Relaxed structures from a DFT study of C on Ga's site at the Ga core of the 90° Shockley partial in GaAs (F-43m)

They can include metastable forms and reference structures, such as a clean host or a free molecule. Learned potentials proposed many of the starting structures, and made any amorphous part.

The defect in the dipole's cell (As288CGa287, net moment 1 μB), relaxed in r2SCAN:
576
Lattice="19.6274 -19.6999 0.0151 21.968 19.6999 -0.0305 0 0 16.0337" pbc="T T T"
As 22.623 -13.533 0.006
Ga 17.998 -12.701 0.008
As 10.979 -10.254 0.015
As 17.966 -10.237 0.008
As 24.879 -10.233 0.002
Ga 20.288 -9.428 0.007
As 20.324 -6.968 0.011
As 27.203 -6.99 0.007
Ga 29.51 -6.204 0.025
Ga 8.596 -6.118 0.01
Ga 15.695 -6.136 0.005
Ga 22.645 -6.148 0.01
As 8.493 -3.657 0.009
As 15.827 -3.67 0.013
As 22.767 -3.689 0.013
As 29.561 -3.749 0.022
Ga 3.81 -2.867 0.01
Ga 18.194 -2.863 0.012
Ga 25.094 -2.864 0.013
As 18.544 -0.42 0.014
Ga 1.111 0.421 0.014
Ga 20.872 0.426 0.003
As 35.446 2.822 -0.007
As 21.153 2.874 0.01
Ga 16.623 3.661 0.026
Ga 23.488 3.707 0.009
As 16.67 6.115 0.016
As 30.602 6.103 0.02
As 23.587 6.163 0.006
Ga 18.978 6.951 0.006
Ga 25.92 6.974 0.009
Ga 32.939 6.954 -0.007
As 12.137 9.401 -0.005
As 19.008 9.406 0.005
As 25.95 9.437 0
Ga 14.435 10.189 0.019
Ga 21.309 10.249 -0.004
Ga 28.275 10.26 0.006
As 14.412 12.621 0.049
As 21.275 12.708 -0.013
As 28.248 12.728 -0.011
Ga 16.69 13.458 -0.018
Ga 23.579 13.539 -0.015
As 23.474 15.996 -0.027
As 3.455 -0.415 0.072
Ga 8.025 0.433 0.068
As 14.332 2.713 0.067
Ga 30.592 3.616 0.071
Ga 31.877 -3.03 0.185
C 14.009 0.703 0.318
As 32.444 -0.637 0.643
Ga 11.95 0.612 1.106
As 34.721 -0.627 1.723
As 12.214 -3.581 1.826
As 15.063 -0.205 1.826
As 11.019 2.855 1.845
Ga 12.171 -6.066 1.933
Ga 14.608 -2.724 1.909
Ga 8.705 7.009 1.944
As 16.983 -16.815 2.004
Ga 19.285 -15.978 2.011
As 19.168 -13.523 2.01
As 26.047 -13.503 1.988
Ga 14.471 -12.743 2.011
Ga 21.475 -12.706 2.009
As 14.466 -10.258 2.006
As 21.44 -10.251 2.009
As 28.307 -10.261 1.993
Ga 30.615 -9.508 2.009
Ga 9.815 -9.394 2.024
Ga 16.797 -9.422 2.016
Ga 23.743 -9.424 2.01
As 30.603 -7.081 2.021
As 23.774 -6.973 2.013
As 9.823 -6.899 2.01
As 16.837 -6.947 2.021
Ga 26.082 -6.162 2.011
Ga 19.178 -6.145 2.016
As 5.027 -3.667 2.022
As 19.304 -3.685 2.027
As 26.184 -3.708 2.017
Ga 35.116 -3.044 1.987
Ga 21.648 -2.856 2.016
Ga 28.498 -2.916 2.038
As 28.82 -0.461 2
As 21.974 -0.409 2.005
Ga 4.666 0.428 2.048
Ga 24.346 0.42 1.972
Ga 39.278 0.431 1.962
Ga 17.45 0.464 1.975
As 4.246 2.875 1.994
As 17.742 2.892 2.032
As 24.646 2.869 2.003
Ga 34.151 3.572 1.997
Ga 20.049 3.714 2.016
Ga 27.025 3.657 2.019
Ga 6.498 3.758 1.961
Ga 13.228 3.777 2.002
As 27.092 6.132 2.006
As 34.104 6.075 1.988
As 13.29 6.197 1.987
As 20.132 6.161 2.011
Ga 29.44 6.937 2.037
Ga 15.582 6.976 2.018
Ga 22.443 6.991 2.008
As 15.583 9.408 2.024
As 22.474 9.447 2.003
As 29.463 9.428 2.009
Ga 17.871 10.234 2.007
Ga 24.79 10.273 2.001
As 17.832 12.681 2
As 24.762 12.734 1.992
Ga 20.116 13.522 1.991
Ga 27.08 13.571 1.997
As 20.007 15.975 1.975
Ga 22.285 16.817 1.974
As 21.966 19.276 1.977
Ga 32.899 -6.331 2.092
Ga 7.346 -2.791 2.057
As 31.716 2.779 2.113
As 32.881 -3.914 2.185
As 7.063 -0.335 2.171
Ga 31.114 0.387 2.395
As 11.803 -0.354 3.518
Ga 11.2 -2.741 3.89
As 38.085 -0.43 3.904
Ga 35.696 0.405 3.862
Ga 9.889 3.764 3.905
As 9.86 6.201 3.923
As 20.442 -16.816 4.012
Ga 22.734 -15.988 4.015
As 15.675 -13.542 4.011
As 22.62 -13.536 4.013
Ga 17.994 -12.709 4.013
Ga 24.911 -12.712 4.007
As 10.981 -10.261 4.021
As 24.868 -10.266 4.012
As 17.967 -10.245 4.015
Ga 27.165 -9.466 4.002
Ga 13.302 -9.384 4
Ga 20.288 -9.431 4.014
As 20.325 -6.973 4.017
As 27.165 -7.032 4.016
As 13.317 -6.889 3.975
Ga 29.469 -6.289 4.023
Ga 15.656 -6.051 3.991
Ga 22.642 -6.146 4.016
Ga 8.673 -5.999 4.021
As 29.49 -3.874 4.035
As 36.238 -3.773 4.02
As 22.764 -3.692 4.018
As 15.733 -3.55 3.983
As 8.706 -3.487 4.021
Ga 3.786 -2.874 4.013
Ga 25.086 -2.869 4.023
Ga 18.137 -2.834 4.011
As 3.46 -0.416 4.003
As 18.434 -0.39 4.04
As 25.377 -0.421 4.007
Ga 1.136 0.427 3.985
Ga 20.817 0.425 4.007
Ga 27.717 0.362 4.03
Ga 14.042 0.452 4.023
As 28.156 2.814 4.044
As 14.306 2.901 4
As 21.157 2.871 4.016
As 35.411 2.851 3.986
As 7.594 2.99 3.979
Ga 16.603 3.704 4.029
Ga 23.497 3.698 4.01
Ga 37.747 3.696 3.971
As 16.691 6.149 4.024
As 23.597 6.162 4.006
Ga 32.939 6.941 4.002
Ga 12.148 6.987 3.997
Ga 18.992 6.969 4.017
Ga 25.931 6.985 4.005
As 12.136 9.418 4.006
As 19.015 9.417 4.009
As 25.971 9.457 4
Ga 14.441 10.187 4.038
Ga 21.313 10.254 4.007
Ga 28.303 10.299 4.006
As 21.274 12.708 3.997
As 28.308 12.786 3.994
Ga 16.686 13.478 4.011
Ga 23.574 13.535 3.993
As 23.458 15.99 3.981
Ga 18.85 16.816 3.971
Ga 30.572 3.594 4.123
As 30.599 6.088 4.065
As 14.422 12.613 4.071
Ga 31.741 -3.038 4.174
Ga 8.069 0.596 4.265
As 31.331 -0.669 4.587
Ga 10.328 0.595 5.245
As 28.917 -0.54 5.937
As 34.836 -0.481 5.934
Ga 39.254 0.419 5.921
As 10.961 2.904 5.895
As 16.96 -16.823 6.009
Ga 19.269 -15.988 6.015
As 19.158 -13.528 6.021
As 26.05 -13.503 6.019
Ga 14.503 -12.702 6.014
Ga 21.468 -12.713 6.019
As 21.429 -10.256 6.022
As 28.316 -10.271 5.997
As 14.479 -10.229 6.001
Ga 30.616 -9.489 6.026
Ga 9.815 -9.396 6.024
Ga 16.802 -9.391 6.006
Ga 23.733 -9.431 6.014
As 30.607 -7.059 6.037
As 23.757 -6.982 6.024
As 9.825 -6.901 6.021
As 16.828 -6.917 5.994
Ga 26.065 -6.179 6.021
Ga 19.172 -6.136 6.012
Ga 12.167 -6.046 5.998
As 5.003 -3.699 6.006
As 19.289 -3.679 6.008
As 26.148 -3.736 6.033
As 12.222 -3.553 5.992
Ga 21.633 -2.858 6.013
Ga 28.439 -2.919 6.009
Ga 35.084 -2.946 6.012
Ga 7.308 -2.812 6.004
As 21.931 -0.41 6.01
Ga 4.479 0.419 6.044
Ga 24.269 0.428 6.005
As 4.243 2.882 6.004
As 17.706 2.869 6.031
As 24.62 2.875 6.022
Ga 13.236 3.727 6.008
Ga 20.024 3.692 6.018
Ga 26.986 3.691 6.02
Ga 34.22 3.676 6.03
Ga 6.509 3.758 6.007
As 20.13 6.149 6.018
As 34.151 6.145 6.005
As 13.263 6.167 6.004
As 27.076 6.156 6.018
Ga 8.719 6.989 5.95
Ga 15.561 6.964 6.029
Ga 22.443 6.977 6.011
Ga 29.422 6.963 6.042
As 15.579 9.401 6.041
As 22.473 9.435 6.008
As 29.456 9.445 6.017
Ga 17.872 10.224 6.014
Ga 24.787 10.257 6.004
As 17.841 12.668 6.006
As 24.753 12.717 5.995
Ga 20.118 13.532 5.998
Ga 27.068 13.546 5.991
As 20.009 15.989 5.982
Ga 22.29 16.829 5.983
As 21.985 19.29 5.957
Ga 32.902 -6.287 6.087
As 32.872 -3.86 6.149
Ga 14.626 -2.761 6.057
As 6.76 -0.401 6.079
Ga 17.312 0.429 6.08
As 31.9 2.795 6.135
As 14.926 -0.315 6.18
Ga 32.576 0.402 6.359
As 10.221 -0.39 7.582
Ga 10.808 -2.775 7.902
Ga 27.751 0.389 7.905
Ga 35.953 0.391 7.894
Ga 9.874 3.765 7.91
As 20.435 -16.819 8.019
Ga 22.726 -15.99 8.018
As 15.679 -13.526 8.022
As 22.626 -13.533 8.02
Ga 17.994 -12.687 8.025
Ga 24.91 -12.677 8.013
As 10.975 -10.257 8.032
As 17.954 -10.218 8.023
As 24.881 -10.234 8.017
Ga 13.305 -9.413 8.008
Ga 20.279 -9.419 8.024
Ga 27.188 -9.44 8.003
As 20.304 -6.96 8.028
As 27.204 -6.995 8.019
As 13.345 -6.936 7.983
Ga 29.51 -6.208 8.04
Ga 8.593 -6.119 8.027
Ga 15.688 -6.117 8.021
Ga 22.625 -6.145 8.025
As 29.554 -3.754 8.03
As 36.235 -3.796 7.999
As 8.502 -3.662 8.024
As 15.809 -3.657 8.024
As 22.732 -3.688 8.03
Ga 3.813 -2.864 8.022
Ga 18.173 -2.86 8.028
Ga 25.053 -2.861 8.021
As 18.505 -0.418 8.034
As 25.371 -0.417 8.006
As 38.25 -0.435 7.971
Ga 1.114 0.421 8.029
Ga 7.932 0.401 8.047
Ga 20.83 0.423 8.017
As 28.151 2.834 8.011
As 35.448 2.826 8.013
As 7.633 2.878 7.99
As 21.141 2.87 8.028
As 14.375 3.004 8.031
Ga 23.477 3.703 8.024
Ga 37.756 3.713 7.999
Ga 16.654 3.76 8.033
As 30.594 6.084 8.038
As 9.847 6.198 7.955
As 16.719 6.19 8.031
As 23.585 6.16 8.022
Ga 32.929 6.947 8.008
Ga 12.139 6.985 8.003
Ga 19.013 6.996 8.022
Ga 25.916 6.974 8.024
As 12.136 9.411 8.009
As 19.028 9.439 8.021
As 25.947 9.437 8.015
Ga 14.433 10.206 8.045
Ga 21.325 10.267 8.011
Ga 28.274 10.257 8.022
As 21.284 12.721 8.003
As 28.246 12.723 8.005
Ga 16.69 13.464 8.005
Ga 23.585 13.545 8
As 23.477 16 7.988
Ga 18.855 16.799 7.993
As 3.456 -0.413 8.083
Ga 30.562 3.585 8.088
As 14.407 12.641 8.08
Ga 31.86 -3.021 8.206
Ga 13.9 0.63 8.311
As 32.407 -0.629 8.676
Ga 11.647 0.603 9.288
As 34.703 -0.617 9.74
As 12.229 -3.569 9.862
As 10.969 2.919 9.897
As 16.99 -16.813 10.021
Ga 19.291 -15.976 10.026
As 19.169 -13.52 10.023
As 26.049 -13.506 10.003
Ga 14.467 -12.743 10.027
Ga 21.477 -12.707 10.023
As 14.461 -10.256 10.02
As 21.436 -10.251 10.022
As 28.309 -10.263 10.007
Ga 30.624 -9.526 10.035
Ga 9.812 -9.395 10.04
Ga 16.787 -9.405 10.038
Ga 23.741 -9.427 10.023
As 30.609 -7.098 10.033
As 23.764 -6.976 10.024
As 9.823 -6.901 10.027
Ga 26.073 -6.172 10.019
Ga 12.168 -6.052 9.953
Ga 19.16 -6.137 10.04
As 5.025 -3.67 10.036
As 26.158 -3.717 10.018
Ga 35.101 -3.033 10.011
Ga 21.615 -2.855 10.039
Ga 28.466 -2.928 10.029
Ga 14.661 -2.789 10.019
As 28.736 -0.468 9.962
Ga 24.241 0.428 10.005
Ga 39.299 0.434 9.988
As 4.239 2.873 10.007
As 17.72 2.868 10.037
As 24.621 2.87 10.027
Ga 34.148 3.566 10.014
Ga 20.024 3.7 10.035
Ga 27.002 3.671 10.028
Ga 6.491 3.754 9.969
Ga 13.204 3.82 9.993
As 27.081 6.141 10.028
As 34.097 6.071 10.004
As 13.274 6.233 10.028
As 20.132 6.154 10.027
Ga 29.434 6.933 10.049
Ga 8.707 7.009 9.956
Ga 15.578 6.983 10.033
Ga 22.441 6.987 10.026
As 15.585 9.415 10.044
As 22.474 9.445 10.019
As 29.46 9.425 10.025
Ga 17.874 10.239 10.026
Ga 24.789 10.272 10.018
As 17.836 12.685 10.02
As 24.762 12.733 10.008
Ga 20.121 13.524 10.01
Ga 27.079 13.568 10.011
As 20.014 15.976 9.994
Ga 22.292 16.819 9.992
As 21.986 19.278 10.003
As 16.815 -6.924 10.055
Ga 32.891 -6.307 10.126
As 19.272 -3.677 10.057
Ga 7.344 -2.796 10.068
As 21.89 -0.405 10.051
Ga 4.657 0.426 10.068
Ga 17.477 0.415 10.073
As 31.699 2.757 10.137
As 32.852 -3.877 10.232
As 15.186 -0.383 10.166
As 7.042 -0.342 10.19
Ga 31 0.378 10.412
As 11.75 -0.378 11.621
Ga 11.173 -2.765 11.921
As 38.089 -0.43 11.918
Ga 27.641 0.39 11.941
Ga 35.701 0.409 11.866
Ga 9.85 3.801 11.915
As 20.447 -16.818 12.031
Ga 22.739 -15.992 12.035
As 15.676 -13.54 12.025
As 22.621 -13.541 12.028
Ga 17.996 -12.708 12.026
Ga 24.911 -12.718 12.022
As 10.979 -10.264 12.037
As 24.864 -10.273 12.025
As 17.966 -10.246 12.028
Ga 27.161 -9.48 12.016
Ga 13.301 -9.389 12.017
Ga 20.287 -9.433 12.028
As 20.321 -6.975 12.031
As 27.156 -7.048 12.025
As 13.315 -6.896 11.995
Ga 29.467 -6.338 12.031
Ga 22.638 -6.151 12.029
Ga 8.668 -6.008 12.036
As 29.451 -3.925 12.018
As 36.239 -3.773 12.032
As 22.752 -3.697 12.029
As 8.691 -3.498 12.04
Ga 3.791 -2.873 12.029
Ga 25.071 -2.877 12.023
As 3.482 -0.414 12.043
As 25.33 -0.424 12.011
Ga 1.155 0.426 12.016
As 14.286 2.882 11.99
As 21.147 2.872 12.04
As 35.418 2.854 11.999
As 7.571 2.992 11.999
Ga 16.587 3.688 12.029
Ga 23.484 3.705 12.031
Ga 37.754 3.7 11.986
As 16.684 6.135 12.035
As 9.847 6.226 11.957
As 23.592 6.167 12.029
Ga 32.937 6.939 12.018
Ga 18.985 6.961 12.028
Ga 25.925 6.99 12.027
As 12.138 9.402 12.046
As 19.014 9.411 12.025
As 25.967 9.459 12.02
Ga 21.312 10.25 12.023
Ga 28.3 10.297 12.021
As 21.276 12.705 12.014
As 28.303 12.783 12.01
Ga 16.688 13.476 12.029
Ga 23.576 13.534 12.01
As 23.463 15.989 11.998
Ga 18.853 16.816 11.987
Ga 15.653 -6.059 12.07
As 15.723 -3.563 12.114
Ga 18.125 -2.831 12.064
Ga 20.806 0.427 12.092
As 28.144 2.82 12.05
Ga 30.568 3.599 12.136
As 30.595 6.09 12.081
Ga 12.15 6.965 12.053
Ga 14.44 10.179 12.057
As 14.424 12.608 12.087
Ga 31.664 -3.052 12.235
As 18.437 -0.389 12.155
Ga 13.99 0.44 12.171
Ga 8.053 0.601 12.279
As 31.143 -0.646 12.745
Ga 10.293 0.587 13.279
As 28.859 -0.625 13.8
As 34.795 -0.482 13.913
Ga 39.255 0.42 13.935
As 10.913 2.901 13.899
As 16.963 -16.823 14.025
Ga 19.273 -15.99 14.032
As 19.159 -13.532 14.034
As 26.046 -13.502 14.042
Ga 14.507 -12.704 14.03
Ga 21.469 -12.717 14.034
As 21.43 -10.261 14.035
As 28.31 -10.264 14.022
As 14.483 -10.234 14.017
Ga 9.814 -9.4 14.041
Ga 16.81 -9.413 14.031
Ga 23.733 -9.439 14.029
As 23.755 -6.99 14.035
As 9.82 -6.907 14.038
As 16.848 -6.947 14.031
Ga 26.063 -6.201 14.034
Ga 12.166 -6.072 14.018
Ga 19.186 -6.145 14.037
As 26.127 -3.755 14.038
As 5.001 -3.696 14.026
As 19.31 -3.69 14.035
As 12.195 -3.584 14.02
Ga 28.431 -3.03 14.011
Ga 21.652 -2.863 14.04
Ga 35.08 -2.947 14.017
Ga 7.305 -2.811 14.024
As 21.98 -0.417 14.05
Ga 24.306 0.434 14.037
As 4.245 2.879 14.031
As 17.7 2.875 14.042
As 24.623 2.88 14.038
Ga 13.216 3.6 14.032
Ga 20.026 3.697 14.04
Ga 26.984 3.691 14.03
Ga 34.233 3.682 14.043
Ga 6.507 3.759 14.032
As 20.121 6.149 14.035
As 34.154 6.149 14.02
As 27.078 6.156 14.035
Ga 15.55 6.929 14.043
Ga 8.71 6.999 13.98
Ga 22.437 6.979 14.033
As 22.469 9.435 14.027
As 29.454 9.447 14.033
Ga 17.866 10.207 14.03
Ga 24.785 10.259 14.025
As 17.84 12.654 14.021
As 24.753 12.718 14.014
Ga 20.116 13.523 14.014
Ga 27.069 13.548 14.009
As 20.011 15.983 13.996
Ga 22.291 16.826 13.999
As 21.985 19.287 13.975
Ga 30.614 -9.493 14.052
As 30.605 -7.063 14.058
Ga 32.901 -6.3 14.097
As 6.81 -0.392 14.144
Ga 4.513 0.418 14.089
As 31.909 2.814 14.148
As 13.271 6.075 14.057
Ga 29.422 6.968 14.058
As 15.574 9.371 14.055
As 32.869 -3.868 14.161
Ga 14.553 -2.722 14.182
Ga 17.26 0.459 14.178
Ga 32.557 0.424 14.417
As 14.763 -0.182 14.518
As 10.351 -0.379 15.598
Ga 10.799 -2.793 15.916
Ga 35.93 0.381 15.887
Ga 9.894 3.773 15.933
As 20.435 -16.819 16.039
Ga 22.727 -15.99 16.04
As 15.68 -13.53 16.039
Ga 24.905 -12.675 16.033
Ga 13.312 -9.422 16.026
Ga 27.184 -9.436 16.026
As 13.352 -6.948 16.001
As 36.237 -3.8 16.002
As 25.505 -0.422 15.98
As 38.232 -0.437 15.972
Ga 27.908 0.405 15.966
As 7.65 2.894 16.017
As 28.189 2.85 16.011
Ga 37.755 3.709 16.013
As 9.847 6.202 15.979
Ga 12.142 6.972 16.017
Ga 18.854 16.797 16.001
